Relaxed structures: Fm-3m Ag(111) on Pnma Sr2Sn(100)

15 cells of Ag(111) on 2 of Sr2Sn(100), with [31-4] along [001]; the film is strained by +3.4% and −3.7% in the plane and +0.3% along its normal. The learned potential PET-MAD placed the film on the substrate, for up to three pairs of terminations. DFT then relaxed up to 6 Å on each side of the interface, with the rest of the substrate held and the rest of the film rigid, and the same atoms of each slab alone.

The strained slab of Fm-3m Ag(111) alone (Ag75), relaxed in r2SCAN+rVV10:
75
Lattice="0 10.0776 0 -10.7009 0 0 0 0 23.04" pbc="T T F"
Ag -5.589 0.067 6.853
Ag -8.443 0.739 6.853
Ag -0.597 1.41 6.853
Ag -3.45 2.082 6.853
Ag -6.304 2.754 6.853
Ag -9.157 3.426 6.852
Ag -1.31 4.098 6.853
Ag -4.163 4.77 6.853
Ag -7.017 5.441 6.853
Ag -9.87 6.113 6.853
Ag -2.023 6.785 6.853
Ag -4.877 7.457 6.853
Ag -7.73 8.129 6.853
Ag -10.583 8.801 6.853
Ag -2.736 9.473 6.853
Ag -4.003 0.494 9.191
Ag -6.857 1.165 9.191
Ag -9.71 1.837 9.191
Ag -1.863 2.509 9.191
Ag -4.717 3.181 9.191
Ag -7.571 3.853 9.191
Ag -10.424 4.524 9.191
Ag -2.577 5.196 9.191
Ag -5.431 5.868 9.191
Ag -8.284 6.54 9.191
Ag -0.436 7.212 9.191
Ag -3.29 7.884 9.191
Ag -6.143 8.556 9.191
Ag -8.997 9.227 9.191
Ag -1.149 9.899 9.191
Ag -10.263 0.245 11.52
Ag -2.416 0.917 11.52
Ag -5.269 1.589 11.52
Ag -8.123 2.261 11.52
Ag -0.276 2.933 11.52
Ag -3.129 3.604 11.52
Ag -5.983 4.276 11.52
Ag -8.836 4.948 11.52
Ag -0.989 5.62 11.52
Ag -3.842 6.292 11.52
Ag -6.696 6.964 11.52
Ag -9.55 7.635 11.52
Ag -1.702 8.307 11.52
Ag -4.556 8.979 11.52
Ag -7.409 9.651 11.52
Ag -5.822 0.01 13.864
Ag -8.676 0.682 13.864
Ag -0.829 1.354 13.864
Ag -3.682 2.025 13.864
Ag -6.536 2.697 13.864
Ag -9.389 3.369 13.864
Ag -1.542 4.041 13.864
Ag -4.396 4.713 13.864
Ag -7.249 5.385 13.864
Ag -10.103 6.057 13.864
Ag -2.255 6.728 13.864
Ag -5.109 7.4 13.864
Ag -7.963 8.072 13.864
Ag -0.115 8.744 13.864
Ag -2.969 9.416 13.864
Ag -4.239 0.441 16.227
Ag -7.093 1.113 16.227
Ag -9.946 1.785 16.227
Ag -2.099 2.457 16.227
Ag -4.952 3.129 16.227
Ag -7.806 3.8 16.227
Ag -10.659 4.472 16.227
Ag -2.812 5.144 16.227
Ag -5.666 5.816 16.227
Ag -8.519 6.488 16.227
Ag -0.672 7.16 16.227
Ag -3.526 7.832 16.227
Ag -6.379 8.503 16.227
Ag -9.233 9.175 16.227
Ag -1.385 9.847 16.227
